Relaxed structures from a DFT study of the etch step (*N)2(*NH)Si(OH) + HF(g) → (*N)2SiF(OH)···*NH2 (HF adding across the Si-N back bond (to *NH)) on β-Si3N4(0001) with 6.0 OH and 6.0 NH per nm²

They can include metastable forms, forms that only their symmetry keeps from distorting, and reference structures, such as a clean host or a free molecule. Many lattices were held, and may come from another functional. Learned potentials proposed many of the starting structures, and made any amorphous part.

A slab (1 F, 37 H, 60 N, 9 O and 45 Si atoms), relaxed in r2SCAN+rVV10 with the first 60 atoms held:
152
Lattice="13.1581 0 0 -6.5791 11.3953 0 0 0 25" pbc="T T F"
H 10.907 0.976 6
H 6.859 1.361 6
H 1.971 1.461 6
H 4.328 4.775 6
H 0.28 5.159 6
H 8.55 5.26 6
H -2.251 8.573 6
H 6.859 8.958 6
H 1.971 9.058 6
H 4.546 1.866 6.36
H -0.657 2.727 6.36
H 9.269 3.005 6.359
H -2.033 5.664 6.36
H 5.922 6.525 6.36
H 2.689 6.803 6.359
H 4.546 9.463 6.36
H -0.657 10.323 6.36
H -3.89 10.602 6.359
N 8.772 0 7.197
Si 10.487 0.212 7.197
Si 7.731 1.379 7.197
Si 1.52 2.207 7.197
N -0.203 2.392 7.197
N 4.609 2.426 7.197
N 8.752 2.779 7.197
N 2.193 3.798 7.197
Si 3.908 4.011 7.197
Si 1.152 5.177 7.197
Si 8.099 6.006 7.197
N -1.97 6.225 7.197
N 6.376 6.191 7.197
N 2.173 6.577 7.197
N -4.386 7.597 7.197
Si -2.672 7.809 7.197
Si 7.731 8.975 7.197
Si 1.52 9.804 7.197
N -0.203 9.989 7.197
N 4.609 10.023 7.197
N -4.406 10.375 7.197
N 4.386 0 8.649
N 10.985 1.02 8.649
N 1.97 1.372 8.649
N 6.783 1.406 8.649
Si 5.059 1.591 8.649
Si -1.152 2.42 8.649
Si 9.251 3.586 8.649
N -2.193 3.799 8.649
N 4.406 4.818 8.649
N 0.203 5.205 8.649
N 8.549 5.171 8.649
Si -1.52 5.389 8.649
Si 5.427 6.218 8.649
Si 2.672 7.384 8.649
N 4.386 7.597 8.649
N -2.173 8.617 8.649
N 1.97 8.969 8.649
N 6.782 9.003 8.649
Si 5.059 9.188 8.649
Si -1.152 10.017 8.649
Si -3.908 11.183 8.649
Si 10.485 0.204 10.099
Si 7.74 1.39 10.096
Si 1.503 2.211 10.093
N -0.221 2.393 10.098
N 4.611 2.408 10.098
N 8.758 2.795 10.098
N 2.193 3.799 10.125
Si 3.913 3.998 10.098
Si 1.162 5.194 10.1
Si 8.085 6.007 10.096
N -1.961 6.208 10.101
N 6.36 6.196 10.097
N 2.193 6.589 10.1
N -4.383 7.595 10.121
Si -2.661 7.794 10.096
Si 7.739 8.981 10.099
Si 1.507 9.804 10.099
N -0.219 9.992 10.097
N 4.62 10.013 10.102
N -4.393 10.384 10.099
N 2.188 11.394 10.108
N 10.953 1.023 11.54
N 1.957 1.374 11.542
N 6.798 1.434 11.545
N 4.42 4.792 11.55
N 8.524 5.178 11.547
N -2.159 8.594 11.546
N 1.947 8.971 11.547
Si 5.082 1.588 11.559
Si -1.177 2.403 11.557
Si 9.243 3.604 11.562
N 0.225 5.229 11.552
Si -1.495 5.381 11.564
Si 5.414 6.209 11.558
Si 2.673 7.406 11.566
N 6.805 9.015 11.56
Si 5.077 9.204 11.574
Si -1.151 10.001 11.563
Si -3.902 11.2 11.55
N 10.961 3.803 11.653
N 4.394 7.605 11.662
N -2.187 11.392 11.66
N -0.16 2.418 12.924
N 4.606 10.1 12.942
Si 10.474 0.242 13.025
Si 7.733 1.362 13.011
Si 1.52 2.228 12.985
N 4.562 2.442 12.963
N 8.749 2.747 12.975
Si 3.893 4.021 13.017
Si 1.15 5.153 13.025
Si 8.122 6.021 13.008
N -2.004 6.24 12.97
N 6.418 6.222 12.963
N 2.188 6.519 12.961
Si -2.671 7.814 13.009
Si 7.738 8.961 13.008
Si 1.558 9.816 13.019
N -0.157 10.014 12.966
N -4.383 10.342 12.986
N 8.768 0.007 13.112
N -4.371 7.605 13.141
N 2.197 3.79 13.164
H 4.131 1.817 13.643
H 9.523 2.646 13.636
H -2.461 5.618 13.638
H 2.943 6.458 13.644
H 6.095 6.935 13.617
H -3.566 10.174 13.581
H -0.454 10.738 13.623
H -0.57 2.9 13.72
H 4.593 9.56 13.8
H 1.928 0.346 14.006
H 8.461 4.248 14.245
H 5.286 5.191 14.225
H -1.309 9.022 14.225
O 10.836 1.132 14.333
O 1.962 1.301 14.29
O 6.749 1.318 14.316
H 6.04 1.978 14.258
O 4.37 4.879 14.321
O 0.19 5.135 14.34
O 8.638 5.203 14.323
H -0.536 5.775 14.275
H 1.842 8.046 14.276
O -2.226 8.699 14.309
O 6.719 8.929 14.301
O 2.042 8.993 14.337
H 11.703 1.084 14.776
H 7.144 8.731 15.142
H 0.772 1.252 15.316
F -0.053 1.143 15.806

A slab (1 F, 37 H, 60 N, 9 O and 45 Si atoms), relaxed in r2SCAN+rVV10 with the first 60 atoms held:
152
Lattice="13.1581 0 0 -6.5791 11.3953 0 0 0 25" pbc="T T F"
H 10.907 0.976 6
H 6.859 1.361 6
H 1.971 1.461 6
H 4.328 4.775 6
H 0.28 5.159 6
H 8.55 5.26 6
H -2.251 8.573 6
H 6.859 8.958 6
H 1.971 9.058 6
H 4.546 1.866 6.36
H -0.657 2.727 6.36
H 9.269 3.005 6.359
H -2.033 5.664 6.36
H 5.922 6.525 6.36
H 2.689 6.803 6.359
H 4.546 9.463 6.36
H -0.657 10.323 6.36
H -3.89 10.602 6.359
N 8.772 0 7.197
Si 10.487 0.212 7.197
Si 7.731 1.379 7.197
Si 1.52 2.207 7.197
N -0.203 2.392 7.197
N 4.609 2.426 7.197
N 8.752 2.779 7.197
N 2.193 3.798 7.197
Si 3.908 4.011 7.197
Si 1.152 5.177 7.197
Si 8.099 6.006 7.197
N -1.97 6.225 7.197
N 6.376 6.191 7.197
N 2.173 6.577 7.197
N -4.386 7.597 7.197
Si -2.672 7.809 7.197
Si 7.731 8.975 7.197
Si 1.52 9.804 7.197
N -0.203 9.989 7.197
N 4.609 10.023 7.197
N -4.406 10.375 7.197
N 4.386 0 8.649
N 10.985 1.02 8.649
N 1.97 1.372 8.649
N 6.783 1.406 8.649
Si 5.059 1.591 8.649
Si -1.152 2.42 8.649
Si 9.251 3.586 8.649
N -2.193 3.799 8.649
N 4.406 4.818 8.649
N 0.203 5.205 8.649
N 8.549 5.171 8.649
Si -1.52 5.389 8.649
Si 5.427 6.218 8.649
Si 2.672 7.384 8.649
N 4.386 7.597 8.649
N -2.173 8.617 8.649
N 1.97 8.969 8.649
N 6.782 9.003 8.649
Si 5.059 9.188 8.649
Si -1.152 10.017 8.649
Si -3.908 11.183 8.649
N 8.77 -0.001 10.11
Si 10.489 0.2 10.099
Si 7.741 1.39 10.095
Si 1.504 2.21 10.094
N -0.221 2.393 10.098
N 4.613 2.41 10.099
N 8.761 2.793 10.099
N 2.193 3.799 10.125
Si 3.913 3.999 10.099
Si 1.16 5.191 10.1
Si 8.083 6.008 10.097
N -1.964 6.207 10.1
N 6.357 6.199 10.1
N 2.191 6.588 10.099
N -4.386 7.597 10.119
Si -2.665 7.793 10.096
Si 7.739 8.986 10.098
Si 1.506 9.806 10.096
N -0.219 9.992 10.098
N 4.616 10.008 10.102
N -4.389 10.385 10.098
N 10.979 1.001 11.548
N 1.959 1.374 11.541
N 6.8 1.43 11.544
N 8.52 5.178 11.549
N -2.164 8.593 11.546
N 1.945 8.969 11.544
Si 5.083 1.589 11.56
Si -1.172 2.403 11.56
Si 9.24 3.606 11.563
N 4.417 4.795 11.551
N 0.221 5.227 11.551
Si -1.5 5.381 11.564
Si 5.415 6.209 11.566
Si 2.667 7.401 11.564
N 6.804 9.037 11.554
Si 5.08 9.196 11.573
Si -1.157 9.998 11.562
Si -3.9 11.199 11.551
N 10.959 3.799 11.654
N 4.389 7.605 11.67
N -2.184 11.394 11.659
N -0.156 2.42 12.927
Si 10.472 0.238 13.028
Si 7.733 1.358 13.009
Si 1.525 2.227 12.986
N 4.569 2.445 12.965
N 8.749 2.74 12.971
Si 3.894 4.022 13.019
Si 1.145 5.15 13.024
Si 8.118 6.023 13.014
N -2.009 6.241 12.968
N 6.415 6.225 12.97
N 2.179 6.522 12.964
Si -2.683 7.815 13.012
Si 7.736 8.965 13.019
Si 1.542 9.815 13.007
N -0.164 10.007 12.969
N 4.585 10.062 12.984
N -4.38 10.345 12.981
N 8.769 -0.001 13.108
N -4.382 7.606 13.133
N 2.198 3.791 13.159
H 4.143 1.821 13.649
H 9.517 2.652 13.64
H -2.465 5.621 13.64
H 2.943 6.442 13.637
H 6.108 6.936 13.635
H -3.576 10.181 13.594
H -0.464 10.726 13.63
H -0.561 2.91 13.72
H 4.123 9.44 13.65
H 1.944 0.347 14.012
H 5.273 5.2 14.25
H -1.313 9.002 14.242
O 10.834 1.134 14.33
O 1.967 1.304 14.293
O 6.755 1.304 14.317
H 6.053 1.972 14.278
H 8.454 4.25 14.256
O 4.356 4.885 14.324
O 0.185 5.126 14.338
O 8.647 5.201 14.32
H -0.541 5.767 14.28
H 1.872 8.044 14.258
O -2.234 8.696 14.311
O 6.77 8.924 14.33
O 2.075 8.992 14.313
H 6.06 9.585 14.296
H 11.698 1.092 14.782
H 0.769 1.22 15.313
F -0.065 1.083 15.78

A slab (1 F, 37 H, 60 N, 9 O and 45 Si atoms), relaxed in r2SCAN+rVV10 with the first 60 atoms held:
152
Lattice="13.1581 0 0 -6.5791 11.3953 0 0 0 25" pbc="T T F"
H 10.907 0.976 6
H 6.859 1.361 6
H 1.971 1.461 6
H 4.328 4.775 6
H 0.28 5.159 6
H 8.55 5.26 6
H -2.251 8.573 6
H 6.859 8.958 6
H 1.971 9.058 6
H 4.546 1.866 6.36
H -0.657 2.727 6.36
H 9.269 3.005 6.359
H -2.033 5.664 6.36
H 5.922 6.525 6.36
H 2.689 6.803 6.359
H 4.546 9.463 6.36
H -0.657 10.323 6.36
H -3.89 10.602 6.359
N 8.772 0 7.197
Si 10.487 0.212 7.197
Si 7.731 1.379 7.197
Si 1.52 2.207 7.197
N -0.203 2.392 7.197
N 4.609 2.426 7.197
N 8.752 2.779 7.197
N 2.193 3.798 7.197
Si 3.908 4.011 7.197
Si 1.152 5.177 7.197
Si 8.099 6.006 7.197
N -1.97 6.225 7.197
N 6.376 6.191 7.197
N 2.173 6.577 7.197
N -4.386 7.597 7.197
Si -2.672 7.809 7.197
Si 7.731 8.975 7.197
Si 1.52 9.804 7.197
N -0.203 9.989 7.197
N 4.609 10.023 7.197
N -4.406 10.375 7.197
N 4.386 0 8.649
N 10.985 1.02 8.649
N 1.97 1.372 8.649
N 6.783 1.406 8.649
Si 5.059 1.591 8.649
Si -1.152 2.42 8.649
Si 9.251 3.586 8.649
N -2.193 3.799 8.649
N 4.406 4.818 8.649
N 0.203 5.205 8.649
N 8.549 5.171 8.649
Si -1.52 5.389 8.649
Si 5.427 6.218 8.649
Si 2.672 7.384 8.649
N 4.386 7.597 8.649
N -2.173 8.617 8.649
N 1.97 8.969 8.649
N 6.782 9.003 8.649
Si 5.059 9.188 8.649
Si -1.152 10.017 8.649
Si -3.908 11.183 8.649
Si 10.487 0.184 10.086
Si 7.743 1.384 10.091
N -0.211 2.387 10.093
N 4.622 2.415 10.093
N 8.775 2.78 10.095
N 2.2 3.79 10.108
Si 3.915 3.998 10.089
Si 1.166 5.169 10.093
Si 8.086 6.013 10.097
N -1.959 6.211 10.102
N 6.363 6.2 10.091
N 2.173 6.586 10.099
N -4.385 7.599 10.112
Si -2.668 7.802 10.101
Si 7.743 8.994 10.096
Si 1.49 9.799 10.098
N -0.23 9.996 10.104
N 4.612 10.002 10.099
N -4.413 10.411 10.107
N 2.194 11.386 10.121
Si 1.529 2.19 10.151
N 6.807 1.408 11.536
Si -1.2 2.401 11.487
N 4.417 4.817 11.521
N 8.523 5.166 11.543
N -2.195 8.612 11.542
N 6.783 8.976 11.531
N 10.994 0.978 11.556
N 1.929 1.409 11.648
Si 5.086 1.595 11.552
Si 9.242 3.606 11.555
N -2.188 3.794 11.648
N 0.225 5.159 11.55
Si -1.494 5.399 11.567
Si 5.423 6.211 11.552
Si 2.652 7.395 11.562
N 1.927 8.965 11.551
Si 5.077 9.163 11.551
Si -1.199 10.014 11.562
Si -3.944 11.225 11.593
N 4.371 0.022 11.657
N 4.371 7.59 11.661
N 8.766 2.708 12.943
N -1.968 6.288 12.928
N -4.45 10.276 12.912
Si 10.43 0.178 12.981
Si 7.721 1.351 13.003
N -0.213 2.36 12.974
N 4.675 2.498 12.954
Si 3.93 4.036 12.982
Si 1.172 5.138 12.999
Si 8.126 5.989 13.026
N 6.417 6.205 12.956
N 2.153 6.539 12.979
Si -2.696 7.827 13.021
Si 7.723 8.915 12.999
Si 1.494 9.792 13.014
N -0.196 10.012 12.966
N 4.549 10.016 12.962
N 2.239 3.804 13.098
N 8.768 7.566 13.142
N 2.169 11.371 13.151
Si 1.624 2.207 13.292
H -0.466 3.205 13.504
H -0.634 1.648 13.593
H 4.168 1.865 13.585
H 9.504 2.696 13.643
H 2.94 6.428 13.623
H 6.121 6.923 13.62
H 4.06 9.378 13.594
H -0.517 10.699 13.649
H -1.862 5.795 13.808
H -3.95 10.516 13.759
O 2.644 1.163 14.124
H 6.026 1.974 14.199
H 5.266 5.23 14.232
H 6.007 9.52 14.203
O 10.988 1.073 14.263
O 6.763 1.344 14.323
H 8.333 4.212 14.282
O 4.346 4.92 14.297
O 0.147 5.012 14.283
O 8.579 5.146 14.344
H 1.842 8.025 14.252
H -1.315 8.923 14.306
O 6.728 8.875 14.301
O 2.033 8.977 14.325
O -2.242 8.646 14.353
F 0.983 2.542 14.948
H 0.487 4.366 14.928
H 10.741 0.76 15.139
H 2.479 1.273 15.067

A slab (1 F, 37 H, 60 N, 9 O and 45 Si atoms), relaxed in r2SCAN+rVV10 with the first 60 atoms held:
152
Lattice="13.1581 0 0 -6.5791 11.3953 0 0 0 25" pbc="T T F"
H 10.907 0.976 6
H 6.859 1.361 6
H 1.971 1.461 6
H 4.328 4.775 6
H 0.28 5.159 6
H 8.55 5.26 6
H -2.251 8.573 6
H 6.859 8.958 6
H 1.971 9.058 6
H 4.546 1.866 6.36
H -0.657 2.727 6.36
H 9.269 3.005 6.359
H -2.033 5.664 6.36
H 5.922 6.525 6.36
H 2.689 6.803 6.359
H 4.546 9.463 6.36
H -0.657 10.323 6.36
H -3.89 10.602 6.359
N 8.772 0 7.197
Si 10.487 0.212 7.197
Si 7.731 1.379 7.197
Si 1.52 2.207 7.197
N -0.203 2.392 7.197
N 4.609 2.426 7.197
N 8.752 2.779 7.197
N 2.193 3.798 7.197
Si 3.908 4.011 7.197
Si 1.152 5.177 7.197
Si 8.099 6.006 7.197
N -1.97 6.225 7.197
N 6.376 6.191 7.197
N 2.173 6.577 7.197
N -4.386 7.597 7.197
Si -2.672 7.809 7.197
Si 7.731 8.975 7.197
Si 1.52 9.804 7.197
N -0.203 9.989 7.197
N 4.609 10.023 7.197
N -4.406 10.375 7.197
N 4.386 0 8.649
N 10.985 1.02 8.649
N 1.97 1.372 8.649
N 6.783 1.406 8.649
Si 5.059 1.591 8.649
Si -1.152 2.42 8.649
Si 9.251 3.586 8.649
N -2.193 3.799 8.649
N 4.406 4.818 8.649
N 0.203 5.205 8.649
N 8.549 5.171 8.649
Si -1.52 5.389 8.649
Si 5.427 6.218 8.649
Si 2.672 7.384 8.649
N 4.386 7.597 8.649
N -2.173 8.617 8.649
N 1.97 8.969 8.649
N 6.782 9.003 8.649
Si 5.059 9.188 8.649
Si -1.152 10.017 8.649
Si -3.908 11.183 8.649
Si 10.502 0.194 10.102
Si 7.742 1.381 10.092
Si 1.518 2.192 10.136
N -0.221 2.408 10.107
N 4.617 2.412 10.094
N 8.762 2.785 10.094
N 2.19 3.787 10.11
Si 3.907 3.995 10.095
Si 1.161 5.176 10.092
Si 8.073 6.01 10.099
N -1.972 6.215 10.086
N 6.347 6.187 10.106
N 2.182 6.583 10.094
N 8.769 7.594 10.121
Si -2.67 7.801 10.096
Si 7.743 8.99 10.099
Si 1.506 9.8 10.099
N -0.215 9.993 10.096
N 4.625 10.006 10.109
N -4.384 10.38 10.089
N 2.205 11.39 10.126
N 6.809 1.418 11.541
Si -1.217 2.453 11.507
N 0.206 5.204 11.536
Si -1.51 5.407 11.543
N -2.143 8.575 11.546
N 1.941 8.957 11.548
N 4.399 0.005 11.635
N 11.012 1.003 11.572
N 1.908 1.34 11.592
Si 5.086 1.592 11.556
Si 9.211 3.612 11.552
N 10.926 3.828 11.615
N 4.376 4.788 11.552
N 8.491 5.171 11.552
Si 5.396 6.179 11.573
Si 2.668 7.386 11.559
N 6.811 9.023 11.555
Si 5.095 9.171 11.569
Si -1.166 10 11.558
Si -3.902 11.186 11.561
N 4.386 7.591 11.663
N -4.282 10.227 12.908
Si 10.464 0.192 13.009
Si 7.73 1.345 13.007
N 4.608 2.45 12.958
N -0.296 2.621 13.037
N 8.765 2.712 12.951
Si 3.811 3.967 13.001
Si 1.173 5.111 12.991
Si 8.092 6.001 13.026
N -2.017 6.237 12.96
N 6.389 6.195 12.984
N 2.186 6.495 12.955
Si -2.697 7.818 13.014
Si 7.763 8.954 13.017
Si 1.528 9.795 13.01
N -0.171 10.009 12.968
N 4.564 10.021 12.979
N 2.113 3.692 13.102
N 2.191 11.377 13.132
Si 1.455 1.976 13.188
N 8.768 7.565 13.153
H -0.421 3.565 13.424
H 4.107 1.836 13.611
H -2.493 5.613 13.614
H 2.959 6.393 13.616
H 6.08 6.907 13.647
H 4.072 9.387 13.612
H -0.474 10.723 13.632
F 0.515 0.588 13.699
H -0.853 2.035 13.678
H 9.488 2.716 13.666
H -3.593 10.259 13.652
H 6.005 1.939 14.2
H -0.558 5.788 14.161
H 1.878 8.011 14.238
H -1.295 8.96 14.245
H 6.07 9.603 14.206
O 10.957 1.066 14.327
O 6.753 1.322 14.312
H 8.346 4.237 14.314
O 4.245 4.865 14.305
O 0.148 5.124 14.276
H 5.172 5.149 14.252
O 8.623 5.165 14.328
O -2.211 8.647 14.333
O 6.773 8.941 14.315
O 2.062 8.964 14.311
O 2.492 1.601 14.456
H 11.587 0.611 14.896
H 2.24 0.762 14.856

A slab (1 F, 37 H, 60 N, 9 O and 45 Si atoms), relaxed in r2SCAN+rVV10 with the first 60 atoms held:
152
Lattice="13.1581 0 0 -6.5791 11.3953 0 0 0 25" pbc="T T F"
H 10.907 0.976 6
H 6.859 1.361 6
H 1.971 1.461 6
H 4.328 4.775 6
H 0.28 5.159 6
H 8.55 5.26 6
H -2.251 8.573 6
H 6.859 8.958 6
H 1.971 9.058 6
H 4.546 1.866 6.36
H -0.657 2.727 6.36
H 9.269 3.005 6.359
H -2.033 5.664 6.36
H 5.922 6.525 6.36
H 2.689 6.803 6.359
H 4.546 9.463 6.36
H -0.657 10.323 6.36
H -3.89 10.602 6.359
N 8.772 0 7.197
Si 10.487 0.212 7.197
Si 7.731 1.379 7.197
Si 1.52 2.207 7.197
N -0.203 2.392 7.197
N 4.609 2.426 7.197
N 8.752 2.779 7.197
N 2.193 3.798 7.197
Si 3.908 4.011 7.197
Si 1.152 5.177 7.197
Si 8.099 6.006 7.197
N -1.97 6.225 7.197
N 6.376 6.191 7.197
N 2.173 6.577 7.197
N -4.386 7.597 7.197
Si -2.672 7.809 7.197
Si 7.731 8.975 7.197
Si 1.52 9.804 7.197
N -0.203 9.989 7.197
N 4.609 10.023 7.197
N -4.406 10.375 7.197
N 4.386 0 8.649
N 10.985 1.02 8.649
N 1.97 1.372 8.649
N 6.783 1.406 8.649
Si 5.059 1.591 8.649
Si -1.152 2.42 8.649
Si 9.251 3.586 8.649
N -2.193 3.799 8.649
N 4.406 4.818 8.649
N 0.203 5.205 8.649
N 8.549 5.171 8.649
Si -1.52 5.389 8.649
Si 5.427 6.218 8.649
Si 2.672 7.384 8.649
N 4.386 7.597 8.649
N -2.173 8.617 8.649
N 1.97 8.969 8.649
N 6.782 9.003 8.649
Si 5.059 9.188 8.649
Si -1.152 10.017 8.649
Si -3.908 11.183 8.649
Si 10.491 0.187 10.088
Si 7.744 1.377 10.088
N -0.216 2.394 10.093
N 4.622 2.419 10.09
N 8.772 2.778 10.091
N 2.194 3.788 10.119
Si 3.909 3.999 10.092
Si 1.164 5.172 10.095
Si 8.083 6.014 10.094
N -1.959 6.21 10.098
N 6.36 6.199 10.094
N 2.174 6.586 10.096
N -4.382 7.599 10.117
Si -2.663 7.8 10.101
Si 7.745 8.995 10.097
Si 1.493 9.797 10.099
N -0.227 9.995 10.103
N 4.617 10.004 10.1
N -4.404 10.405 10.108
N 2.199 11.383 10.121
Si 1.522 2.187 10.159
N 6.812 1.4 11.532
Si -1.2 2.414 11.493
Si 9.231 3.602 11.548
N 4.392 4.825 11.524
N 8.511 5.163 11.54
N 6.788 8.978 11.534
N 10.997 0.985 11.558
Si 5.092 1.603 11.55
N 10.954 3.802 11.641
N 0.222 5.179 11.551
Si -1.498 5.391 11.558
Si 5.411 6.208 11.552
Si 2.655 7.391 11.561
N -2.162 8.59 11.553
N 1.926 8.96 11.552
Si 5.082 9.167 11.553
Si -1.19 10.018 11.564
Si -3.937 11.223 11.596
N 4.378 0.022 11.651
N 1.918 1.395 11.653
N 4.374 7.595 11.659
N 4.705 2.524 12.941
N 8.764 2.709 12.945
N -4.437 10.267 12.915
Si 10.438 0.182 12.983
Si 7.723 1.346 13
N -0.217 2.406 12.963
Si 3.914 4.035 12.993
Si 1.176 5.127 13.014
Si 8.105 5.991 13.013
N -2.016 6.239 12.96
N 6.405 6.204 12.959
N 2.172 6.523 12.971
Si -2.7 7.824 13.022
Si 7.724 8.915 13.001
Si 1.503 9.791 13.014
N -0.19 10.018 12.973
N 4.557 10.02 12.964
N 8.766 7.559 13.145
N 2.176 11.37 13.147
N 2.22 3.779 13.156
Si 1.633 2.154 13.327
H -0.419 3.256 13.513
H -0.65 1.711 13.592
H 4.197 1.884 13.575
H 9.521 2.665 13.624
H -2.484 5.617 13.622
H 2.955 6.418 13.621
H 6.106 6.919 13.625
H 4.069 9.383 13.597
H -0.497 10.728 13.64
H -3.919 10.497 13.754
O 2.81 1.16 14.062
H 6.031 1.97 14.201
H 8.392 4.202 14.241
H 5.262 5.216 14.244
H -0.573 5.718 14.184
H 1.869 8.016 14.245
H 6.017 9.521 14.218
O 10.985 1.089 14.257
O 6.762 1.332 14.318
O 4.337 4.924 14.302
O 0.146 5.068 14.282
O 8.618 5.144 14.313
O -2.226 8.643 14.345
O 6.732 8.868 14.303
H -1.319 8.978 14.258
O 2.044 8.971 14.32
F 0.963 2.202 14.903
H 2.631 1.164 15.009
H 10.788 0.77 15.144

A slab (1 F, 37 H, 60 N, 9 O and 45 Si atoms), relaxed in r2SCAN+rVV10 with the first 60 atoms held:
152
Lattice="13.1581 0 0 -6.5791 11.3953 0 0 0 25" pbc="T T F"
H 10.907 0.976 6
H 6.859 1.361 6
H 1.971 1.461 6
H 4.328 4.775 6
H 0.28 5.159 6
H 8.55 5.26 6
H -2.251 8.573 6
H 6.859 8.958 6
H 1.971 9.058 6
H 4.546 1.866 6.36
H -0.657 2.727 6.36
H 9.268 3.005 6.359
H -2.033 5.664 6.36
H 5.922 6.525 6.36
H 2.69 6.803 6.359
H 4.546 9.463 6.36
H -0.657 10.323 6.36
H -3.89 10.602 6.359
N 8.772 0 7.197
Si 10.487 0.212 7.197
Si 7.731 1.378 7.197
Si 1.52 2.207 7.197
N -0.203 2.392 7.197
N 4.609 2.426 7.197
N 8.752 2.779 7.197
N 2.193 3.798 7.197
Si 3.908 4.011 7.197
Si 1.152 5.177 7.197
Si 8.099 6.006 7.197
N -1.97 6.225 7.197
N 6.376 6.19 7.197
N 2.173 6.577 7.197
N -4.386 7.597 7.197
Si -2.672 7.809 7.197
Si 7.731 8.975 7.197
Si 1.52 9.804 7.197
N -0.203 9.989 7.197
N 4.609 10.023 7.197
N -4.406 10.375 7.197
N 4.386 0 8.649
N 10.985 1.02 8.649
N 1.97 1.372 8.649
N 6.782 1.406 8.649
Si 5.059 1.591 8.649
Si -1.152 2.42 8.649
Si 9.251 3.586 8.649
N -2.193 3.798 8.649
N 4.406 4.818 8.649
N 0.203 5.205 8.649
N 8.549 5.171 8.649
Si -1.52 5.39 8.649
Si 5.427 6.218 8.649
Si 2.672 7.384 8.649
N 4.386 7.597 8.649
N -2.173 8.617 8.649
N 1.97 8.969 8.649
N 6.782 9.003 8.649
Si 5.059 9.188 8.649
Si -1.152 10.017 8.649
Si -3.908 11.183 8.649
Si 10.503 0.194 10.102
Si 7.741 1.381 10.092
Si 1.519 2.193 10.134
N -0.221 2.405 10.112
N 4.617 2.413 10.093
N 8.761 2.784 10.092
N 2.19 3.789 10.108
Si 3.907 3.996 10.095
Si 1.16 5.177 10.093
Si 8.071 6.01 10.098
N -1.972 6.212 10.087
N 6.346 6.189 10.106
N 2.181 6.583 10.095
N 8.769 7.594 10.122
Si -2.67 7.8 10.096
Si 7.742 8.989 10.099
Si 1.506 9.798 10.1
N -0.215 9.992 10.096
N 4.627 10.007 10.108
N -4.384 10.378 10.087
N 2.205 11.39 10.132
N 6.804 1.415 11.539
Si -1.214 2.451 11.519
Si 9.208 3.612 11.549
N 0.204 5.2 11.537
Si -1.512 5.405 11.545
N -2.142 8.571 11.546
N 4.401 0.003 11.631
N 11.008 1.005 11.576
N 1.925 1.345 11.584
Si 5.082 1.591 11.553
N 10.925 3.825 11.621
N 4.377 4.788 11.552
N 8.488 5.171 11.551
Si 5.395 6.182 11.572
Si 2.667 7.386 11.561
N 1.936 8.956 11.55
N 6.812 9.021 11.557
Si 5.095 9.175 11.571
Si -1.168 9.997 11.556
Si -3.898 11.185 11.555
N 4.386 7.593 11.665
N 8.751 2.718 12.948
N -4.267 10.218 12.897
Si 10.449 0.194 13
Si 7.719 1.348 13.005
N 4.607 2.449 12.958
Si 3.812 3.967 13
Si 1.173 5.106 12.991
Si 8.089 6 13.027
N -2.022 6.236 12.959
N 6.386 6.199 12.984
N 2.185 6.493 12.956
Si -2.702 7.817 13.015
Si 7.765 8.958 13.017
Si 1.521 9.79 13.013
N -0.177 10.005 12.97
N 4.553 10.031 12.968
N -0.294 2.606 13.054
N 2.115 3.69 13.1
N 2.178 11.375 13.149
Si 1.462 1.968 13.181
N 8.763 7.564 13.158
H -0.424 3.546 13.447
F 0.541 0.568 13.646
H 4.105 1.835 13.61
H 9.514 2.668 13.62
H -2.497 5.611 13.613
H 2.959 6.39 13.615
H 6.076 6.911 13.646
H 4.115 9.394 13.633
H -3.587 10.262 13.649
H -0.481 10.722 13.631
H -0.807 2 13.714
H 6 1.945 14.204
H 5.176 5.15 14.243
H -0.554 5.788 14.167
H 1.874 8.008 14.244
H -1.295 8.958 14.237
O 10.925 1.129 14.285
O 6.748 1.327 14.315
H 8.383 4.21 14.251
O 4.25 4.862 14.304
O 0.151 5.122 14.279
O 8.616 5.15 14.321
O -2.208 8.64 14.335
O 2.05 8.962 14.32
O 6.79 8.969 14.327
H 6.168 9.712 14.286
O 2.486 1.602 14.462
H 2.228 0.762 14.857
H 10.66 0.819 15.156
